Relaxed crystal structures

NaY(CO3)2 (R-3), relaxed in r2SCAN:
{"group": "R-3", "cell": {"a": 5.004, "c": 16.64}, "sites": [["Na", "3a", 0, 0, 0], ["Y", "3b", 0, 0, 0.5], ["C", "6c", 0, 0, 0.2464], ["O", "18f", 0.2493, -0.0145, 0.2462]]}

NaY(CN2)2 (C2/m), relaxed in r2SCAN:
{"group": "C2/m", "cell": {"a": 10.239, "b": 3.647, "c": 6.294, "beta": 104.74}, "sites": [["Y", "2a", 0, 0, 0], ["Na", "2d", 0, 0.5, 0.5], ["N", "4i", 0.1284, 0, 0.7411], ["C", "4i", 0.2502, 0, 0.772], ["N", "4i", 0.3749, 0, 0.8052]]}

NaYHg2O4 (C2/m), relaxed in r2SCAN:
{"group": "C2/m", "cell": {"a": 13.047, "b": 3.553, "c": 6.014, "beta": 113.4}, "sites": [["Y", "2a", 0, 0, 0], ["Na", "2d", 0, 0.5, 0.5], ["O", "4i", 0.0982, 0, 0.7741], ["Hg", "4i", 0.2457, 0, 0.7587], ["O", "4i", 0.4002, 0, 0.7661]]}

NaYHg2O4 (R-3m), relaxed in r2SCAN:
{"group": "R-3m", "cell": {"a": 3.557, "c": 37.54}, "sites": [["Na", "3a", 0, 0, 0], ["Y", "3b", 0, 0, 0.5], ["O", "6c", 0, 0, 0.3007], ["Hg", "6c", 0, 0, 0.2506], ["O", "6c", 0, 0, 0.1939]]}

NaYHg4O4 (C2/m), relaxed in r2SCAN:
{"group": "C2/m", "cell": {"a": 18.463, "b": 3.565, "c": 6.014, "beta": 116.86}, "sites": [["Y", "2a", 0, 0, 0], ["Na", "2d", 0, 0.5, 0.5], ["O", "4i", 0.0738, 0, 0.7947], ["Hg", "4i", 0.1756, 0, 0.7492], ["Hg", "4i", 0.3158, 0, 0.7526], ["O", "4i", 0.4276, 0, 0.7529]]}

NaYHg2S4 (C2/m), relaxed in r2SCAN:
{"group": "C2/m", "cell": {"a": 15.455, "b": 4.112, "c": 7.272, "beta": 120.97}, "sites": [["Y", "2a", 0, 0, 0], ["Na", "2d", 0, 0.5, 0.5], ["S", "4i", 0.1083, 0, 0.8068], ["Hg", "4i", 0.2524, 0, 0.779], ["S", "4i", 0.3874, 0, 0.7177]]}

NaYHg4O4 (C2/c), relaxed in r2SCAN:
{"group": "C2/c", "cell": {"a": 16.774, "b": 7.211, "c": 5.955, "beta": 97.58}, "sites": [["Y", "4e", 0, 0.1358, 0.25], ["Na", "4e", 0, 0.6155, 0.25], ["O", "8f", 0.0695, 0.1058, 0.9528], ["Hg", "8f", 0.1757, 0.1258, 0.8167], ["Hg", "8f", 0.3159, 0.127, 0.6831], ["O", "8f", 0.423, 0.1446, 0.5635]]}

NaYSe2 (R-3m), relaxed in r2SCAN:
{"group": "R-3m", "cell": {"a": 4.132, "c": 20.781}, "sites": [["Na", "3a", 0, 0, 0], ["Y", "3b", 0, 0, 0.5], ["Se", "6c", 0, 0, 0.2437]]}
